Relaxed structures from a DFT study of H2O adsorbed on Si(110), with one H on each top Si atom

They can include metastable forms and reference structures, such as a clean host or a free molecule. Learned potentials proposed many of the starting structures, and made any amorphous part.

A slab (H26OSi60), relaxed in r2SCAN+rVV10 with the first 24 atoms held:
87
Lattice="11.531 0 0 0 10.8715 0 0 0 27" pbc="T T F"
H 0 0.874 5
H 3.844 0.874 5
H 7.687 0.874 5
H 1.922 3.203 5
H 5.766 3.203 5
H 9.609 3.203 5
H 0 6.309 5
H 3.844 6.309 5
H 7.687 6.309 5
H 1.922 8.639 5
H 5.766 8.639 5
H 9.609 8.639 5
Si 0 0 6.214
Si 3.844 0 6.214
Si 7.687 0 6.214
Si 1.922 4.077 6.214
Si 5.766 4.077 6.214
Si 9.609 4.077 6.214
Si 0 5.436 6.214
Si 3.844 5.436 6.214
Si 7.687 5.436 6.214
Si 1.922 9.513 6.214
Si 5.766 9.513 6.214
Si 9.609 9.513 6.214
Si 0.001 1.358 8.129
Si 3.844 1.359 8.129
Si 7.687 1.358 8.129
Si 1.922 2.717 8.127
Si 5.766 2.717 8.127
Si 9.609 2.717 8.129
Si 0 6.796 8.128
Si 3.844 6.795 8.129
Si 7.687 6.796 8.128
Si 1.922 8.154 8.129
Si 5.765 8.154 8.129
Si 9.609 8.154 8.128
Si 3.843 0 10.048
Si 1.922 4.079 10.043
Si 5.765 4.079 10.043
Si 9.61 4.078 10.047
Si 0 5.437 10.047
Si 3.844 5.437 10.049
Si 7.688 5.437 10.047
Si 9.61 9.513 10.047
Si 0.002 10.87 10.049
Si 7.686 10.869 10.048
Si 1.924 9.509 10.051
Si 5.763 9.51 10.051
Si 0.002 1.361 11.966
Si 3.842 1.366 11.964
Si 7.687 1.361 11.965
Si 1.921 2.725 11.963
Si 5.767 2.721 11.961
Si 9.61 2.718 11.966
Si 0.001 6.795 11.969
Si 3.843 6.775 11.983
Si 7.687 6.798 11.966
Si 1.928 8.148 11.971
Si 5.759 8.148 11.97
Si 9.61 8.155 11.966
Si 1.916 4.081 13.882
Si 5.771 4.083 13.874
Si 9.61 4.085 13.876
Si -0.001 5.429 13.88
Si 3.842 5.416 13.912
Si 7.69 5.428 13.874
Si 1.921 9.521 13.879
Si 5.765 9.522 13.878
Si 9.61 9.522 13.876
Si 0.001 10.865 13.876
Si 3.843 10.865 13.871
Si 7.687 10.864 13.875
H 0 0.865 15.092
H 3.844 0.868 15.089
H 7.687 0.864 15.091
H 1.869 3.172 15.066
H 5.815 3.181 15.067
H 9.607 3.212 15.09
H 3.848 6.319 15.098
H 7.688 6.299 15.09
H 11.528 6.302 15.092
H 1.926 8.654 15.097
H 5.762 8.655 15.096
H 9.609 8.65 15.091
H 3.677 3.019 16.584
O 3.738 3.894 16.98
H 4.621 3.921 17.358

A slab (H26OSi60), relaxed in r2SCAN+rVV10 with the first 24 atoms held:
87
Lattice="11.531 0 0 0 10.8715 0 0 0 27" pbc="T T F"
H 0 0.874 5
H 3.844 0.874 5
H 7.687 0.874 5
H 1.922 3.203 5
H 5.766 3.203 5
H 9.609 3.203 5
H 0 6.309 5
H 3.844 6.309 5
H 7.687 6.309 5
H 1.922 8.639 5
H 5.766 8.639 5
H 9.609 8.639 5
Si 0 0 6.214
Si 3.844 0 6.214
Si 7.687 0 6.214
Si 1.922 4.077 6.214
Si 5.766 4.077 6.214
Si 9.609 4.077 6.214
Si 0 5.436 6.214
Si 3.844 5.436 6.214
Si 7.687 5.436 6.214
Si 1.922 9.513 6.214
Si 5.766 9.513 6.214
Si 9.609 9.513 6.214
Si 0 1.36 8.127
Si 3.844 1.36 8.127
Si 7.687 1.359 8.129
Si 1.922 2.718 8.129
Si 5.765 2.719 8.129
Si 9.61 2.719 8.129
Si 0 6.795 8.129
Si 3.843 6.795 8.129
Si 7.687 6.794 8.129
Si 1.922 8.153 8.129
Si 5.766 8.153 8.128
Si 9.609 8.153 8.128
Si 1.921 4.077 10.048
Si 5.764 4.078 10.049
Si 9.611 4.078 10.049
Si 7.688 5.435 10.048
Si 1.921 9.512 10.048
Si 5.766 9.511 10.047
Si 9.61 9.511 10.048
Si 0 10.87 10.043
Si 3.843 10.87 10.043
Si 7.688 10.87 10.048
Si 0.002 5.438 10.05
Si 3.842 5.438 10.05
Si -0.001 1.35 11.964
Si 3.844 1.354 11.962
Si 7.688 1.358 11.967
Si 1.92 2.711 11.964
Si 5.765 2.716 11.966
Si 9.611 2.715 11.966
Si 0.005 6.8 11.97
Si 3.837 6.8 11.97
Si 7.688 6.794 11.967
Si 1.921 8.172 11.98
Si 5.765 8.151 11.967
Si 9.61 8.153 11.969
Si 1.921 4.082 13.872
Si 5.765 4.084 13.875
Si 9.61 4.083 13.877
Si 0 5.427 13.879
Si 3.843 5.426 13.877
Si 7.688 5.426 13.877
Si 1.92 9.527 13.91
Si 5.768 9.52 13.875
Si 9.609 9.519 13.881
Si 3.848 10.862 13.875
Si 7.689 10.863 13.877
Si 11.526 10.866 13.883
H 3.886 0.892 15.069
H 7.685 0.865 15.091
H 11.485 0.901 15.069
H 1.924 3.207 15.088
H 5.764 3.213 15.091
H 9.61 3.212 15.092
H 0.004 6.294 15.096
H 3.839 6.293 15.095
H 7.687 6.298 15.091
H 1.926 8.617 15.091
H 5.766 8.648 15.091
H 9.606 8.645 15.093
H 1.772 0.972 16.65
O 1.804 0.078 17.001
H 2.7 10.858 17.337

A slab (H26OSi60), relaxed in r2SCAN+rVV10 with the first 24 atoms held:
87
Lattice="11.531 0 0 0 10.8715 0 0 0 27" pbc="T T F"
H 0 0.874 5
H 3.844 0.874 5
H 7.687 0.874 5
H 1.922 3.203 5
H 5.766 3.203 5
H 9.609 3.203 5
H 0 6.309 5
H 3.844 6.309 5
H 7.687 6.309 5
H 1.922 8.639 5
H 5.766 8.639 5
H 9.609 8.639 5
Si 0 0 6.214
Si 3.844 0 6.214
Si 7.687 0 6.214
Si 1.922 4.077 6.214
Si 5.766 4.077 6.214
Si 9.609 4.077 6.214
Si 0 5.436 6.214
Si 3.844 5.436 6.214
Si 7.687 5.436 6.214
Si 1.922 9.513 6.214
Si 5.766 9.513 6.214
Si 9.609 9.513 6.214
Si 0 1.359 8.128
Si 3.845 1.359 8.129
Si 7.687 1.359 8.129
Si 1.922 2.717 8.128
Si 5.766 2.718 8.129
Si 9.609 2.717 8.128
Si 0 6.796 8.129
Si 3.844 6.796 8.127
Si 7.688 6.796 8.127
Si 1.923 8.155 8.129
Si 5.766 8.154 8.129
Si 9.609 8.155 8.129
Si 0 0 10.047
Si 1.922 4.076 10.047
Si 5.766 4.076 10.049
Si 9.609 4.076 10.047
Si 0 5.435 10.047
Si 3.845 5.434 10.043
Si 7.688 5.434 10.042
Si 1.924 9.515 10.048
Si 5.766 9.513 10.048
Si 9.608 9.514 10.049
Si 3.846 0.003 10.051
Si 7.686 0.004 10.051
Si 0 1.358 11.966
Si 3.851 1.365 11.971
Si 7.682 1.365 11.971
Si 1.923 2.716 11.966
Si 5.766 2.738 11.984
Si 9.609 2.718 11.968
Si 0 6.795 11.966
Si 3.843 6.792 11.961
Si 7.689 6.788 11.963
Si 5.767 8.148 11.964
Si 1.923 8.153 11.965
Si 9.608 8.152 11.966
Si 1.92 4.085 13.874
Si 5.768 4.097 13.912
Si 9.611 4.084 13.879
Si 0 5.428 13.876
Si 3.839 5.43 13.875
Si 7.695 5.432 13.881
Si 1.922 9.52 13.875
Si 5.767 9.519 13.871
Si 9.609 9.519 13.876
Si 0 10.862 13.876
Si 3.844 10.863 13.878
Si 7.688 10.863 13.879
H 0.001 0.863 15.091
H 3.848 0.858 15.096
H 7.684 0.859 15.097
H 1.922 3.213 15.09
H 5.763 3.195 15.099
H 9.613 3.211 15.092
H 0.003 6.301 15.09
H 3.795 6.332 15.067
H 7.743 6.342 15.065
H 1.923 8.649 15.091
H 5.765 8.645 15.089
H 9.609 8.648 15.092
H 5.981 6.506 16.586
O 5.88 5.638 16.986
H 4.99 5.645 17.348

A slab (H26OSi60), relaxed in r2SCAN+rVV10 with the first 24 atoms held:
87
Lattice="11.531 0 0 0 10.8715 0 0 0 27" pbc="T T F"
H 0 0.874 5
H 3.844 0.874 5
H 7.687 0.874 5
H 1.922 3.203 5
H 5.766 3.203 5
H 9.609 3.203 5
H 0 6.309 5
H 3.844 6.309 5
H 7.687 6.309 5
H 1.922 8.639 5
H 5.766 8.639 5
H 9.609 8.639 5
Si 0 0 6.214
Si 3.844 0 6.214
Si 7.687 0 6.214
Si 1.922 4.077 6.214
Si 5.766 4.077 6.214
Si 9.609 4.077 6.214
Si 0 5.436 6.214
Si 3.844 5.436 6.214
Si 7.687 5.436 6.214
Si 1.922 9.513 6.214
Si 5.766 9.513 6.214
Si 9.609 9.513 6.214
Si 0 1.36 8.127
Si 3.844 1.36 8.127
Si 7.687 1.36 8.129
Si 1.922 2.718 8.129
Si 5.765 2.719 8.129
Si 9.61 2.719 8.129
Si 0.001 6.795 8.129
Si 3.844 6.795 8.129
Si 7.687 6.795 8.128
Si 1.922 8.154 8.129
Si 5.766 8.153 8.128
Si 9.609 8.153 8.128
Si 7.687 -0.001 10.047
Si 1.923 4.078 10.048
Si 5.764 4.079 10.049
Si 9.611 4.079 10.048
Si 7.687 5.435 10.047
Si 1.922 9.512 10.049
Si 5.766 9.512 10.047
Si 9.609 9.512 10.047
Si 0.001 10.87 10.043
Si 3.844 10.87 10.043
Si 0.002 5.439 10.051
Si 3.842 5.439 10.051
Si -0.001 1.356 11.961
Si 3.845 1.352 11.963
Si 7.687 1.359 11.966
Si 1.923 2.712 11.964
Si 5.764 2.716 11.966
Si 9.61 2.717 11.965
Si 0.007 6.801 11.971
Si 3.838 6.801 11.971
Si 7.687 6.794 11.966
Si 1.923 8.173 11.983
Si 5.765 8.154 11.969
Si 9.61 8.151 11.966
Si 1.923 4.084 13.871
Si 5.765 4.084 13.876
Si 9.61 4.085 13.875
Si 0.001 5.427 13.878
Si 3.845 5.428 13.879
Si 7.687 5.426 13.876
Si 1.923 9.532 13.912
Si 5.767 9.52 13.879
Si 9.607 9.52 13.874
Si 3.851 10.867 13.881
Si 7.687 10.863 13.877
Si 11.526 10.866 13.875
H 3.898 0.905 15.065
H 7.69 0.865 15.09
H 11.483 0.896 15.068
H 1.922 3.209 15.089
H 5.766 3.212 15.092
H 9.61 3.213 15.091
H 0.004 6.293 15.096
H 3.84 6.295 15.097
H 7.688 6.298 15.091
H 1.919 8.629 15.098
H 5.769 8.646 15.092
H 9.609 8.649 15.09
H 2.134 1.054 16.583
O 2.033 0.187 16.986
H 1.145 0.198 17.353
